Relaxed surfaces of HgZn3S4 (P-43m)

Miller indices refer to the conventional cell with roughly a = 5.5 Å. A slab's termination, or an adsorbate's site, needn't be the most stable one. Unless it was free, the lattice is the bulk crystal's, which may come from another functional.

A (100) slab with Hg2S4Zn2 beyond the crystal's formula (3 Hg, 8 S and 5 Zn atoms), relaxed in r2SCAN+rVV10:
16
Lattice="5.4971 0 0 0 5.4971 0 0 0 25.1342" pbc="T T F"
Hg 0 0 8.053
S 1.606 1.606 8.432
S 3.891 3.891 8.432
Zn 2.749 0 9.791
Zn 0 2.749 9.791
S 4.048 1.449 11.112
S 1.449 4.048 11.112
Hg 0 0 12.567
Zn 2.749 2.749 12.567
S 1.449 1.449 14.022
S 4.048 4.048 14.022
Zn 2.749 0 15.343
Zn 0 2.749 15.343
S 3.891 1.606 16.702
S 1.606 3.891 16.702
Hg 0 0 17.082

A (100) slab with HgS4Zn beyond the crystal's formula (4 Hg, 16 S and 10 Zn atoms), relaxed in r2SCAN+rVV10:
30
Lattice="5.4971 0 0 0 10.9942 0 0 0 25.1342" pbc="T T F"
Hg 0 0 8.056
S 3.879 1.624 8.405
S 1.618 9.371 8.405
S 0.777 4.765 8.621
S 4.72 6.229 8.621
Zn 2.749 0 9.751
Zn 5.35 2.896 9.79
Zn 0.147 8.099 9.79
Zn 2.749 5.497 9.88
S 1.39 1.474 11.013
S 4.107 9.52 11.013
S 3.939 4.008 11.219
S 1.558 6.986 11.219
Hg 0 0 12.567
Zn 2.749 2.589 12.567
Hg 0 5.497 12.567
Zn 2.749 8.405 12.567
S 1.558 4.008 13.915
S 3.939 6.986 13.915
S 4.107 1.474 14.121
S 1.39 9.52 14.121
Zn 0.147 2.896 15.344
Zn 2.749 5.497 15.254
Zn 5.35 8.099 15.344
Zn 2.749 0 15.383
S 4.72 4.765 16.514
S 0.777 6.229 16.514
S 1.618 1.624 16.729
S 3.879 9.371 16.729
Hg 0 0 17.078

A (100) slab with Hg2S4 beyond the crystal's formula (6 Hg, 20 S and 12 Zn atoms), relaxed in r2SCAN+rVV10:
38
Lattice="5.4971 0 0 0 10.9942 0 0 0 28.0408" pbc="T T F"
S 0.824 7.594 7.143
S 4.673 8.897 7.143
Zn 2.749 8.246 8.629
Hg 0.434 5.808 8.837
Hg 5.063 10.683 8.837
S 3.982 1.531 9.864
S 1.515 3.966 9.864
S 3.972 6.893 10.045
S 1.525 9.598 10.045
Zn 0 2.749 11.154
Zn 2.818 0.132 11.301
Zn 2.679 5.365 11.301
Zn 0 8.246 11.32
S 1.438 1.499 12.555
S 4.059 3.998 12.555
S 1.451 6.926 12.578
S 4.046 9.565 12.578
Hg 0 0.044 14.02
Zn 2.749 2.749 14.02
Hg 0 5.453 14.02
Zn 2.749 8.246 14.02
S 4.059 1.499 15.485
S 1.438 3.998 15.485
S 4.046 6.926 15.463
S 1.451 9.565 15.463
Zn 2.679 0.132 16.74
Zn 2.818 5.365 16.74
Zn 0 8.246 16.721
Zn 0 2.749 16.886
S 1.525 6.893 17.995
S 3.972 9.598 17.995
S 1.515 1.531 18.177
S 3.982 3.966 18.177
Hg 5.063 5.808 19.204
Hg 0.434 10.683 19.204
Zn 2.749 8.246 19.411
S 4.673 7.594 20.898
S 0.824 8.897 20.898

A (210) slab (5 Hg, 20 S and 15 Zn atoms), relaxed in r2SCAN+rVV10 with the first 17 atoms held:
40
Lattice="5.4971 0 0 0 12.2919 0 0 0 27.661" pbc="T T F"
S 4.044 0.509 11.337
S 1.453 6.725 11.478
Hg 0 2.458 11.987
Zn 2.749 8.604 11.987
S 1.453 10.483 12.495
S 4.044 4.408 12.637
Zn 2.749 0 13.216
Zn 0 6.146 13.216
S 4.044 7.884 13.795
S 1.453 1.808 13.937
Zn 2.749 3.688 14.445
Hg 0 9.833 14.445
S 1.453 5.567 14.954
S 4.044 11.783 15.095
Zn 0 1.229 15.674
Zn 2.749 7.375 15.674
S 4.044 2.967 16.254
S 3.773 1.994 7.609
Hg 5.402 0.386 7.978
Zn 5.01 3.546 8.78
S 3.876 5.455 8.777
S 1.545 11.398 8.973
Zn 2.652 1.093 9.544
Hg 5.091 7.265 9.893
S 1.406 3.085 9.97
S 3.951 9.38 10.143
Zn 2.729 4.925 10.723
Zn 5.496 10.95 10.759
S 1.492 9.209 16.418
Zn 2.737 11.232 16.933
Hg 0.096 4.824 17.027
S 1.232 0.575 17.549
S 4.064 6.845 17.524
Zn 2.362 2.488 17.72
Zn 5.425 8.707 18.091
S 4.2 10.593 18.71
Zn 2.335 6.184 18.869
S 1.491 4.126 19.021
Zn 2.667 9.267 19.383
S 1.172 7.834 19.952
